Relaxed structures from a DFT study of Zr in place of Hf at the 180° domain wall on (010) in polar orthorhombic (Pca21) HfO2

They can include metastable forms and reference structures, such as a clean host or a free molecule. Learned potentials proposed many of the starting structures, and made any amorphous part.

The defect with the wall at one place (Hf71O144Zr), relaxed in r2SCAN+rVV10:
216
Lattice="5.0433 5.2312 0 -5.0433 5.2312 0 -0.0006 0.0002 45.3435" pbc="T T T"
O -1.263 1.549 -0.004
O 1.26 3.765 -0.004
O -1.262 4.082 -0.003
O 3.782 4.082 -0.003
O -3.785 6.298 -0.003
O 1.258 6.298 -0.003
O -1.263 6.78 -0.004
O 1.26 8.997 -0.004
Hf 0.075 2.526 1.212
Hf -2.446 5.322 1.212
Hf 2.597 5.322 1.212
Hf 0.075 7.758 1.212
O 1.798 1.89 2.233
O -0.724 5.959 2.233
O 4.319 5.959 2.233
O 1.798 7.121 2.233
O -0.797 3.377 2.823
O -3.319 4.472 2.823
O 1.725 4.472 2.823
O -0.797 8.608 2.823
Hf -2.524 2.767 3.879
Hf 2.519 2.767 3.879
Hf -0.003 5.082 3.879
Hf -0.003 10.313 3.879
O -1.248 1.417 4.868
O -3.77 6.431 4.868
O 1.274 6.431 4.868
O -1.248 6.649 4.868
O 1.273 3.824 5.239
O -1.248 4.024 5.239
O 3.795 4.025 5.239
O 1.273 9.055 5.239
Hf 0.011 2.455 6.227
Hf -2.51 5.394 6.227
Hf 2.533 5.394 6.227
Hf 0.011 7.686 6.227
O 1.825 1.919 7.218
O -0.697 5.93 7.218
O 4.346 5.93 7.218
O 1.825 7.15 7.218
O -0.696 3.314 7.917
O -3.218 4.534 7.917
O 1.825 4.534 7.917
O -0.696 8.546 7.917
Hf -2.51 2.778 8.907
Hf 2.534 2.779 8.907
Hf 0.012 5.07 8.907
Hf 0.012 10.301 8.907
O -1.248 1.409 9.896
O -3.769 6.44 9.896
O 1.274 6.44 9.896
O -1.248 6.64 9.896
O 1.275 3.816 10.267
O -1.247 4.033 10.267
O 3.796 4.033 10.267
O 1.275 9.047 10.267
Hf -0.001 2.466 11.255
Hf -2.523 5.383 11.255
Hf 2.52 5.383 11.255
Hf -0.001 7.697 11.255
O 1.726 1.856 12.312
O -0.796 5.993 12.312
O 4.248 5.993 12.312
O 1.726 7.087 12.312
O -0.722 3.344 12.901
O -3.243 4.505 12.901
O 1.8 4.505 12.901
O -0.722 8.575 12.901
Hf -2.444 2.706 13.922
Hf 2.599 2.706 13.922
Hf 0.077 5.142 13.922
Hf 0.078 10.373 13.922
O -1.26 1.467 15.138
O 1.262 3.683 15.138
O -1.26 4.165 15.138
O 3.784 4.165 15.138
O -3.782 6.381 15.139
O 1.261 6.381 15.139
O -1.26 6.698 15.138
O 1.262 8.914 15.138
Hf -0.076 2.707 16.354
Hf -2.598 5.141 16.354
Hf 2.445 5.141 16.354
Hf -0.076 7.938 16.354
O -1.8 3.342 17.374
O -4.322 4.506 17.374
O 0.721 4.506 17.375
O -1.8 8.573 17.374
O 0.795 1.857 17.967
O -1.727 5.99 17.967
O 3.316 5.99 17.967
O 0.795 7.088 17.967
Hf 0.003 0.152 19.022
Hf 0.003 5.383 19.022
Hf -2.519 7.696 19.022
Hf 2.524 7.696 19.022
O 1.248 3.817 20.008
O -1.273 4.03 20.008
O 3.77 4.03 20.008
O 1.248 9.049 20.008
O -1.273 1.406 20.382
O -3.795 6.442 20.382
O 1.249 6.442 20.382
O -1.273 6.637 20.382
Hf -0.012 2.78 21.368
Hf -2.534 5.067 21.369
Hf 2.51 5.068 21.368
Hf -0.012 8.011 21.368
O -1.836 3.307 22.351
O -4.358 4.541 22.351
O 0.686 4.54 22.351
O -1.836 8.538 22.351
O 0.692 1.923 23.065
O -1.829 5.924 23.065
O 3.214 5.924 23.065
O 0.693 7.154 23.064
Hf -0.003 5.401 24.049
Hf -0.003 0.169 24.052
Hf -2.526 7.679 24.05
Hf 2.519 7.678 24.05
O 1.255 3.84 25.016
O -1.265 4.008 25.014
O 3.777 4.006 25.016
O 1.256 9.071 25.012
O -1.267 1.391 25.421
O -3.788 6.457 25.42
O 1.255 6.457 25.419
O -1.267 6.623 25.42
Hf -0.006 2.788 26.384
Hf -2.522 5.062 26.382
Hf 2.514 5.061 26.384
Hf -0.004 8.015 26.382
O -1.839 3.305 27.367
O -4.355 4.546 27.355
O 0.679 4.549 27.363
O -1.832 8.541 27.371
O 0.687 1.938 28.087
O -1.844 5.92 28.091
O 3.189 5.925 28.089
O 0.676 7.165 28.093
Zr -0.003 0.164 29.068
Hf -0.009 5.402 29.072
Hf -2.528 7.679 29.074
Hf 2.514 7.677 29.073
O 1.249 3.842 30.035
O -1.271 4.008 30.037
O 3.767 4.001 30.047
O 1.255 9.063 30.047
O -1.276 1.395 30.448
O -3.789 6.463 30.449
O 1.249 6.454 30.441
O -1.27 6.62 30.443
Hf -0.009 2.786 31.407
Hf -2.53 5.06 31.41
Hf 2.511 5.062 31.409
Hf -0.01 8.014 31.411
O -1.839 3.305 32.392
O -4.363 4.544 32.389
O 0.68 4.544 32.389
O -1.841 8.535 32.393
O 0.679 1.929 33.113
O -1.841 5.92 33.113
O 3.201 5.919 33.113
O 0.682 7.158 33.113
Hf -0.009 0.17 34.093
Hf -0.009 5.401 34.094
Hf -2.531 7.677 34.094
Hf 2.514 7.677 34.094
O 1.251 3.84 35.059
O -1.271 4.007 35.06
O 3.773 4.007 35.06
O 1.251 9.071 35.058
O -1.271 1.392 35.462
O -3.793 6.454 35.462
O 1.251 6.455 35.462
O -1.271 6.623 35.462
Hf -0.008 2.784 36.427
Hf -2.53 5.063 36.427
Hf 2.514 5.063 36.427
Hf -0.008 8.015 36.427
O -1.832 3.309 37.414
O -4.354 4.538 37.414
O 0.69 4.538 37.414
O -1.832 8.54 37.414
O 0.683 1.924 38.127
O -1.839 5.922 38.127
O 3.204 5.922 38.127
O 0.683 7.155 38.126
Hf -0.016 0.164 39.109
Hf -0.016 5.395 39.109
Hf -2.538 7.683 39.109
Hf 2.505 7.683 39.109
O 1.245 3.826 40.096
O -1.276 4.021 40.096
O 3.767 4.021 40.096
O 1.245 9.057 40.096
O -1.277 1.414 40.47
O -3.799 6.432 40.47
O 1.244 6.432 40.47
O -1.278 6.646 40.47
Hf -0.001 2.767 41.456
Hf -2.522 5.08 41.456
Hf 2.521 5.08 41.456
Hf -0.001 7.998 41.456
O -1.73 3.374 42.511
O -4.252 4.472 42.512
O 0.791 4.472 42.512
O -1.73 8.606 42.512
O 0.717 1.89 43.104
O -1.804 5.956 43.104
O 3.239 5.956 43.104
O 0.718 7.121 43.104
Hf -0.08 0.091 44.124
Hf -0.08 5.322 44.124
Hf -2.602 7.756 44.123
Hf 2.442 7.756 44.123

The defect with the wall at one place (Hf71O144Zr), relaxed in r2SCAN+rVV10:
216
Lattice="5.0433 5.2312 0 -5.0433 5.2312 0 -0.0006 0.0002 45.3435" pbc="T T T"
O -1.306 1.549 0.002
O 1.216 3.765 0.003
O -1.305 4.082 0.003
O 3.738 4.082 0.003
O -3.827 6.298 0.002
O 1.216 6.298 0.002
O -1.306 6.78 0.002
O 1.216 8.996 0.003
Hf 0.031 2.525 1.218
Hf -2.49 5.322 1.218
Hf 2.554 5.322 1.218
Hf 0.032 7.756 1.218
O 1.756 1.89 2.238
O -0.766 5.957 2.239
O 4.278 5.957 2.238
O 1.756 7.121 2.238
O -0.84 3.374 2.831
O -3.361 4.473 2.831
O 1.682 4.473 2.831
O -0.84 8.606 2.831
Hf -2.57 2.767 3.886
Hf 2.473 2.767 3.886
Hf -0.048 5.08 3.886
Hf -0.048 10.311 3.886
O -1.294 1.414 4.872
O -3.816 6.433 4.872
O 1.227 6.433 4.872
O -1.294 6.646 4.872
O 1.227 3.826 5.246
O -1.295 4.021 5.246
O 3.748 4.021 5.246
O 1.227 9.057 5.247
Hf -0.034 2.451 6.232
Hf -2.556 5.395 6.233
Hf 2.488 5.395 6.233
Hf -0.034 7.683 6.233
O 1.789 1.925 7.215
O -0.733 5.923 7.216
O 4.311 5.922 7.215
O 1.789 7.156 7.215
O -0.741 3.309 7.928
O -3.262 4.539 7.929
O 1.781 4.538 7.929
O -0.74 8.54 7.929
Hf -2.566 2.785 8.915
Hf 2.478 2.784 8.915
Hf -0.045 5.062 8.914
Hf -0.045 10.294 8.916
O -1.304 1.392 9.877
O -3.825 6.457 9.88
O 1.218 6.455 9.878
O -1.303 6.622 9.88
O 1.219 3.84 10.284
O -1.302 4.006 10.284
O 3.74 4.006 10.284
O 1.219 9.072 10.285
Hf -0.044 2.447 11.247
Hf -2.563 5.402 11.248
Hf 2.474 5.4 11.247
Hf -0.042 7.675 11.249
O 1.784 1.922 12.236
O -0.728 5.913 12.226
O 4.306 5.917 12.219
O 1.79 7.157 12.231
O -0.725 3.297 12.958
O -3.237 4.538 12.954
O 1.795 4.542 12.956
O -0.736 8.524 12.951
Hf -2.563 2.786 13.938
Hf 2.478 2.784 13.938
Hf -0.041 5.061 13.936
Zr -0.046 10.299 13.932
O -1.305 1.398 14.912
O -3.817 6.462 14.911
O 1.221 6.455 14.901
O -1.299 6.62 14.899
O 1.221 3.843 15.307
O -1.299 4.008 15.306
O 3.739 3.999 15.313
O 1.227 9.067 15.312
Hf -0.039 2.449 16.275
Hf -2.561 5.4 16.274
Hf 2.48 5.402 16.274
Hf -0.041 7.676 16.271
O 1.793 1.928 17.256
O -0.729 5.918 17.253
O 4.314 5.918 17.253
O 1.789 7.157 17.256
O -0.731 3.304 17.978
O -3.25 4.544 17.978
O 1.791 4.543 17.977
O -0.728 8.533 17.978
Hf -2.563 2.785 18.958
Hf 2.482 2.785 18.958
Hf -0.041 5.062 18.958
Hf -0.04 10.293 18.957
O -1.3 1.391 19.922
O -3.822 6.455 19.923
O 1.221 6.455 19.924
O -1.3 6.622 19.923
O 1.221 3.839 20.326
O -1.3 4.008 20.327
O 3.743 4.008 20.327
O 1.221 9.07 20.327
Hf -0.042 2.447 21.291
Hf -2.564 5.399 21.291
Hf 2.48 5.399 21.291
Hf -0.042 7.678 21.292
O 1.783 1.923 22.278
O -0.738 5.924 22.278
O 4.305 5.924 22.278
O 1.783 7.154 22.278
O -0.731 3.307 22.991
O -3.253 4.54 22.991
O 1.79 4.54 22.991
O -0.732 8.538 22.991
Hf -2.554 2.779 23.974
Hf 2.489 2.779 23.974
Hf -0.033 5.067 23.973
Hf -0.033 10.298 23.974
O -1.294 1.405 24.96
O -3.816 6.441 24.96
O 1.228 6.441 24.96
O -1.294 6.636 24.96
O 1.228 3.816 25.334
O -1.293 4.03 25.334
O 3.75 4.03 25.334
O 1.228 9.048 25.334
Hf -0.048 2.464 26.32
Hf -2.569 5.382 26.32
Hf 2.474 5.382 26.32
Hf -0.048 7.695 26.32
O 1.682 1.856 27.376
O -0.84 5.99 27.376
O 4.203 5.99 27.376
O 1.682 7.087 27.376
O -0.765 3.341 27.968
O -3.287 4.505 27.968
O 1.756 4.505 27.968
O -0.765 8.572 27.968
Hf -2.489 2.705 28.988
Hf 2.554 2.706 28.988
Hf 0.032 5.14 28.987
Hf 0.032 10.372 28.988
O -1.305 1.466 30.204
O 1.216 3.682 30.204
O -1.305 4.164 30.204
O 3.738 4.165 30.204
O -3.827 6.38 30.203
O 1.217 6.38 30.203
O -1.305 6.697 30.204
O 1.216 8.913 30.204
Hf -0.122 2.706 31.42
Hf -2.643 5.141 31.419
Hf 2.4 5.141 31.419
Hf -0.122 7.937 31.42
O -1.844 3.343 32.441
O 3.199 3.343 32.441
O 0.678 4.505 32.441
O 0.678 9.736 32.441
O 0.751 1.856 33.031
O -1.771 5.991 33.031
O 3.272 5.991 33.031
O 0.751 7.087 33.031
Hf -0.043 0.15 34.087
Hf -0.043 5.382 34.087
Hf -2.565 7.696 34.087
Hf 2.478 7.696 34.087
O 1.202 3.815 35.075
O -1.319 4.032 35.075
O 3.724 4.032 35.075
O 1.202 9.046 35.075
O -1.319 1.408 35.446
O -3.84 6.439 35.446
O 1.203 6.439 35.446
O -1.319 6.639 35.446
Hf -0.057 2.777 36.435
Hf -2.578 5.069 36.435
Hf 2.465 5.069 36.435
Hf -0.057 8.009 36.435
O -1.87 3.314 37.425
O 3.173 3.314 37.425
O 0.652 4.533 37.425
O 0.652 9.764 37.425
O 0.651 1.917 38.124
O -1.87 5.929 38.124
O 3.173 5.929 38.124
O 0.652 7.149 38.124
Hf -0.057 0.162 39.114
Hf -0.057 5.393 39.114
Hf -2.579 7.685 39.114
Hf 2.464 7.685 39.114
O 1.202 3.823 40.104
O -1.319 4.024 40.104
O 3.724 4.024 40.104
O 1.202 9.054 40.104
O -1.32 1.416 40.474
O -3.841 6.43 40.474
O 1.202 6.43 40.474
O -1.32 6.648 40.474
Hf -0.044 2.766 41.463
Hf -2.565 5.081 41.463
Hf 2.478 5.081 41.463
Hf -0.044 7.997 41.462
O -1.771 3.376 42.519
O -4.293 4.471 42.519
O 0.75 4.471 42.519
O -1.771 8.607 42.519
O 0.677 1.889 43.109
O -1.845 5.958 43.109
O 3.198 5.958 43.109
O 0.677 7.12 43.109
Hf 2.399 2.526 44.13
Hf -0.122 5.321 44.13
Hf 4.921 5.321 44.13
Hf 2.399 7.757 44.13

The defect with the wall at one place (Hf71O144Zr), relaxed in r2SCAN+rVV10:
216
Lattice="5.0433 5.2312 0 -5.0433 5.2312 0 -0.0006 0.0002 45.3435" pbc="T T T"
Hf 0.075 2.526 1.21
Hf -2.447 5.322 1.211
Hf 2.597 5.322 1.211
Hf 0.075 7.758 1.21
O 1.798 1.89 2.232
O -0.724 5.959 2.232
O 4.319 5.959 2.232
O 1.798 7.121 2.232
O -0.797 3.376 2.822
O -3.319 4.472 2.822
O 1.725 4.472 2.822
O -0.797 8.608 2.822
Hf -2.525 2.767 3.878
Hf 2.519 2.767 3.878
Hf -0.003 5.082 3.878
Hf -0.003 10.313 3.878
O -1.248 1.417 4.866
O -3.77 6.431 4.867
O 1.273 6.431 4.867
O -1.248 6.648 4.867
O 1.273 3.824 5.237
O -1.249 4.024 5.237
O 3.795 4.024 5.237
O 1.273 9.055 5.237
Hf 0.011 2.454 6.226
Hf -2.511 5.394 6.226
Hf 2.533 5.394 6.226
Hf 0.011 7.686 6.226
O 1.824 1.918 7.216
O -0.697 5.93 7.216
O 4.346 5.93 7.216
O 1.824 7.149 7.216
O -0.697 3.314 7.916
O -3.219 4.534 7.915
O 1.825 4.534 7.915
O -0.697 8.546 7.915
Hf -2.51 2.778 8.905
Hf 2.533 2.778 8.905
Hf 0.011 5.07 8.905
Hf 0.011 10.301 8.905
O -1.248 1.409 9.895
O -3.77 6.439 9.895
O 1.273 6.439 9.895
O -1.248 6.64 9.895
O 1.274 3.816 10.265
O -1.248 4.032 10.265
O 3.796 4.032 10.265
O 1.274 9.047 10.265
Hf -0.002 2.466 11.254
Hf -2.524 5.382 11.253
Hf 2.519 5.382 11.253
Hf -0.002 7.697 11.254
O 1.726 1.856 12.31
O -0.796 5.992 12.31
O 4.248 5.992 12.31
O 1.726 7.087 12.31
O -0.722 3.343 12.9
O -3.243 4.505 12.9
O 1.8 4.505 12.9
O -0.721 8.574 12.9
Hf -2.445 2.706 13.921
Hf 2.599 2.706 13.921
Hf 0.077 5.142 13.921
Hf 0.077 10.373 13.921
O -1.26 1.467 15.138
O 1.261 3.683 15.137
O -1.26 4.165 15.137
O 3.783 4.165 15.137
O -3.781 6.381 15.137
O 1.262 6.381 15.137
O -1.26 6.698 15.138
O 1.261 8.914 15.137
Hf -0.077 2.707 16.353
Hf -2.599 5.141 16.353
Hf 2.445 5.142 16.352
Hf -0.077 7.939 16.353
O -1.801 3.342 17.372
O -4.324 4.508 17.372
O 0.72 4.507 17.373
O -1.802 8.572 17.372
O 0.793 1.859 17.966
O -1.729 5.99 17.967
O 3.315 5.99 17.967
O 0.793 7.089 17.966
Hf 0.003 0.152 19.022
Hf 0.003 5.384 19.02
Hf -2.52 7.697 19.021
Hf 2.525 7.696 19.021
O 1.248 3.818 20.007
O -1.272 4.03 20.006
O 3.77 4.029 20.007
O 1.249 9.05 20.004
O -1.273 1.406 20.382
O -3.794 6.443 20.382
O 1.248 6.444 20.381
O -1.273 6.638 20.382
Hf -0.013 2.783 21.367
Hf -2.53 5.069 21.366
Hf 2.507 5.068 21.367
Hf -0.012 8.01 21.366
O -4.352 4.543 22.341
O 0.682 4.546 22.349
O -1.836 3.31 22.353
O -1.83 8.545 22.357
O 0.695 1.933 23.063
O -1.836 5.926 23.067
O 3.198 5.931 23.064
O 0.684 7.161 23.069
Zr -0.002 0.163 24.049
Hf -0.007 5.401 24.053
Hf -2.526 7.681 24.055
Hf 2.515 7.679 24.054
O 1.249 3.841 25.019
O -1.27 4.01 25.02
O 3.767 4.003 25.029
O 1.256 9.063 25.03
O -1.276 1.397 25.428
O -3.788 6.463 25.43
O 1.25 6.453 25.422
O -1.269 6.622 25.423
Hf -0.008 2.786 26.389
Hf -2.529 5.061 26.392
Hf 2.512 5.063 26.391
Hf -0.01 8.014 26.393
O -1.84 3.306 27.373
O -4.364 4.545 27.37
O 0.681 4.545 27.371
O -1.841 8.535 27.374
O 0.681 1.929 28.095
O -1.839 5.92 28.095
O 3.203 5.92 28.095
O 0.683 7.159 28.095
Hf -0.007 0.171 29.075
Hf -0.007 5.402 29.076
Hf -2.529 7.677 29.076
Hf 2.516 7.678 29.076
O 1.253 3.842 30.039
O -1.269 4.006 30.039
O 3.774 4.007 30.039
O 1.253 9.073 30.038
O -1.269 1.391 30.445
O -3.791 6.457 30.445
O 1.253 6.457 30.445
O -1.269 6.622 30.445
Hf -0.007 2.786 31.409
Hf -2.529 5.062 31.408
Hf 2.515 5.062 31.408
Hf -0.007 8.018 31.408
O -1.84 3.304 32.389
O -4.361 4.544 32.389
O 0.682 4.544 32.389
O -1.84 8.535 32.389
O 0.681 1.929 33.112
O -1.841 5.919 33.113
O 3.203 5.919 33.113
O 0.681 7.16 33.112
Hf -0.007 0.17 34.093
Hf -0.008 5.402 34.093
Hf -2.529 7.677 34.093
Hf 2.514 7.677 34.092
O 1.252 3.841 35.058
O -1.269 4.007 35.057
O 3.774 4.007 35.058
O 1.252 9.072 35.057
O -1.27 1.393 35.461
O -3.791 6.455 35.461
O 1.252 6.455 35.461
O -1.269 6.624 35.461
Hf -0.006 2.785 36.426
Hf -2.528 5.063 36.426
Hf 2.515 5.063 36.426
Hf -0.006 8.016 36.426
O -1.832 3.309 37.412
O -4.353 4.539 37.413
O 0.69 4.539 37.413
O -1.831 8.54 37.413
O 0.683 1.925 38.125
O -1.839 5.923 38.125
O 3.205 5.923 38.125
O 0.683 7.156 38.125
Hf -0.015 0.165 39.108
Hf -0.015 5.396 39.108
Hf -2.537 7.683 39.108
Hf 2.506 7.683 39.108
O 1.246 3.826 40.094
O -1.276 4.022 40.094
O 3.768 4.021 40.095
O 1.246 9.058 40.095
O -1.277 1.415 40.469
O -3.798 6.433 40.469
O 1.245 6.433 40.469
O -1.277 6.646 40.469
Hf 0 2.768 41.454
Hf -2.522 5.08 41.454
Hf 2.521 5.08 41.455
Hf 0 7.999 41.454
O -1.731 3.375 42.51
O -4.252 4.473 42.51
O 0.791 4.473 42.51
O -1.731 8.606 42.51
O 0.717 1.891 43.102
O -1.804 5.957 43.103
O 3.239 5.957 43.103
O 0.718 7.122 43.102
Hf -0.079 0.091 44.123
Hf -0.08 5.322 44.123
Hf -2.602 7.757 44.122
Hf 2.442 7.757 44.122
O -1.264 1.55 45.338
O 1.258 3.766 45.338
O -1.263 4.083 45.339
O 3.78 4.083 45.339
O -3.785 6.299 45.339
O 1.258 6.299 45.339
O -1.263 6.781 45.338
O 1.258 8.997 45.338

The defect with the wall at one place (Hf71O144Zr), relaxed in r2SCAN+rVV10:
216
Lattice="5.0433 5.2312 0 -5.0433 5.2312 0 -0.0006 0.0002 45.3435" pbc="T T T"
O 1.26 3.765 -0.004
O 1.26 8.996 -0.004
Hf 0.075 2.525 1.21
Hf -2.447 5.321 1.21
Hf 2.597 5.321 1.21
Hf 0.076 7.756 1.21
O 1.799 1.889 2.231
O -0.722 5.956 2.231
O 4.321 5.956 2.231
O 1.799 7.12 2.231
O -0.796 3.373 2.823
O -3.317 4.471 2.823
O 1.726 4.471 2.823
O -0.796 8.605 2.823
Hf -2.525 2.765 3.878
Hf 2.518 2.765 3.878
Hf -0.003 5.079 3.878
Hf -0.003 10.31 3.878
O -1.249 1.413 4.864
O -3.77 6.431 4.865
O 1.273 6.431 4.865
O -1.249 6.644 4.865
O 1.272 3.824 5.239
O -1.249 4.02 5.238
O 3.794 4.02 5.238
O 1.272 9.055 5.238
Hf 0.012 2.45 6.224
Hf -2.51 5.393 6.225
Hf 2.533 5.393 6.225
Hf 0.012 7.681 6.225
O 1.834 1.922 7.209
O -0.688 5.921 7.209
O 4.355 5.921 7.209
O 1.834 7.153 7.209
O -0.694 3.307 7.92
O -3.215 4.536 7.92
O 1.828 4.536 7.92
O -0.694 8.538 7.92
Hf -2.517 2.781 8.906
Hf 2.526 2.781 8.906
Hf 0.004 5.061 8.906
Hf 0.004 10.293 8.906
O -1.254 1.391 9.874
O -3.776 6.451 9.874
O 1.267 6.451 9.874
O -1.254 6.623 9.874
O 1.268 3.835 10.275
O -1.254 4.007 10.275
O 3.789 4.007 10.275
O 1.268 9.066 10.275
Hf 0.005 2.445 11.241
Hf -2.517 5.397 11.241
Hf 2.526 5.397 11.241
Hf 0.005 7.676 11.241
O 1.829 1.92 12.228
O -0.693 5.922 12.229
O 4.35 5.922 12.228
O 1.828 7.151 12.229
O -0.686 3.305 12.94
O -3.208 4.537 12.94
O 1.835 4.537 12.94
O -0.686 8.536 12.94
Hf -2.508 2.777 13.923
Hf 2.535 2.777 13.923
Hf 0.013 5.065 13.923
Hf 0.013 10.296 13.923
O -1.248 1.403 14.91
O -3.769 6.438 14.909
O 1.274 6.438 14.911
O -1.247 6.634 14.911
O 1.275 3.814 15.284
O -1.247 4.027 15.284
O 3.797 4.027 15.284
O 1.275 9.045 15.284
Hf -0.001 2.461 16.269
Hf -2.523 5.38 16.269
Hf 2.521 5.38 16.269
Hf -0.002 7.693 16.271
O 1.729 1.854 17.324
O -0.795 5.988 17.327
O 4.249 5.987 17.326
O 1.727 7.083 17.327
O -0.718 3.338 17.917
O -3.242 4.501 17.916
O 1.803 4.501 17.918
O -0.719 8.568 17.919
Hf -2.444 2.704 18.937
Hf 2.598 2.703 18.939
Hf 0.083 5.138 18.934
Hf 0.079 10.369 18.938
O -1.258 4.165 20.15
O -3.78 6.381 20.146
O -1.261 1.467 20.157
O 1.263 3.682 20.157
O 3.783 4.163 20.154
O 1.26 6.381 20.151
O -1.263 6.698 20.163
O 1.265 8.914 20.154
Hf -0.081 2.712 21.373
Hf -2.588 5.15 21.364
Hf 2.445 5.143 21.368
Hf -0.076 7.94 21.37
O -1.8 3.353 22.394
O -4.316 4.517 22.38
O 0.72 4.518 22.389
O -1.788 8.589 22.403
O 0.802 1.871 22.977
O -1.73 5.999 22.983
O 3.304 6.007 22.978
O 0.788 7.101 22.989
Zr 0.001 0.146 24.034
Hf -0.001 5.388 24.041
Hf -2.521 7.702 24.043
Hf 2.522 7.701 24.043
O 1.241 3.821 25.027
O -1.279 4.037 25.029
O 3.759 4.029 25.041
O 1.248 9.043 25.038
O -1.283 1.415 25.407
O -3.796 6.45 25.405
O 1.243 6.442 25.401
O -1.277 6.64 25.402
Hf -0.017 2.784 26.389
Hf -2.539 5.071 26.392
Hf 2.503 5.072 26.393
Hf -0.019 8.011 26.394
O -1.838 3.313 27.377
O -4.362 4.543 27.375
O 0.682 4.543 27.375
O -1.84 8.542 27.379
O 0.689 1.926 28.087
O -1.831 5.929 28.087
O 3.21 5.928 28.088
O 0.691 7.156 28.087
Hf -0.009 0.172 29.073
Hf -0.008 5.402 29.074
Hf -2.531 7.682 29.075
Hf 2.514 7.682 29.074
O 1.25 3.842 30.04
O -1.271 4.012 30.04
O 3.772 4.012 30.041
O 1.251 9.073 30.039
O -1.271 1.395 30.443
O -3.793 6.458 30.443
O 1.25 6.458 30.443
O -1.271 6.626 30.443
Hf -0.009 2.788 31.408
Hf -2.531 5.065 31.408
Hf 2.512 5.065 31.408
Hf -0.009 8.02 31.408
O -1.841 3.307 32.389
O -4.363 4.546 32.389
O 0.68 4.546 32.389
O -1.841 8.538 32.389
O 0.68 1.931 33.112
O -1.841 5.922 33.112
O 3.202 5.922 33.112
O 0.68 7.162 33.112
Hf -0.009 0.172 34.092
Hf -0.009 5.404 34.092
Hf -2.53 7.68 34.092
Hf 2.513 7.68 34.092
O 1.251 3.843 35.058
O -1.27 4.01 35.058
O 3.773 4.01 35.058
O 1.251 9.074 35.058
O -1.271 1.395 35.461
O -3.792 6.457 35.461
O 1.251 6.457 35.461
O -1.271 6.626 35.461
Hf -0.007 2.787 36.426
Hf -2.529 5.065 36.426
Hf 2.514 5.065 36.426
Hf -0.007 8.018 36.426
O -1.832 3.311 37.413
O -4.354 4.54 37.413
O 0.689 4.54 37.413
O -1.832 8.542 37.413
O 0.682 1.927 38.126
O -1.839 5.925 38.126
O 3.204 5.925 38.126
O 0.682 7.158 38.126
Hf -0.016 0.166 39.108
Hf -0.016 5.397 39.108
Hf -2.538 7.685 39.108
Hf 2.506 7.685 39.108
O 1.245 3.828 40.095
O -1.276 4.023 40.095
O 3.767 4.023 40.095
O 1.245 9.059 40.095
O -1.277 1.417 40.469
O -3.799 6.434 40.469
O 1.244 6.434 40.469
O -1.277 6.648 40.469
Hf -0.001 2.769 41.454
Hf -2.522 5.082 41.454
Hf 2.521 5.082 41.454
Hf -0.001 8 41.454
O -1.73 3.377 42.51
O -4.251 4.473 42.511
O 0.792 4.474 42.511
O -1.73 8.608 42.511
O 0.717 1.892 43.103
O -1.804 5.959 43.102
O 3.239 5.959 43.102
O 0.717 7.123 43.103
Hf -0.08 0.092 44.122
Hf -0.08 5.323 44.122
Hf -2.601 7.758 44.122
Hf 2.442 7.758 44.122
O -1.264 1.549 45.339
O -1.263 4.082 45.338
O 3.78 4.082 45.338
O -3.785 6.298 45.338
O 1.258 6.298 45.338
O -1.264 6.781 45.339
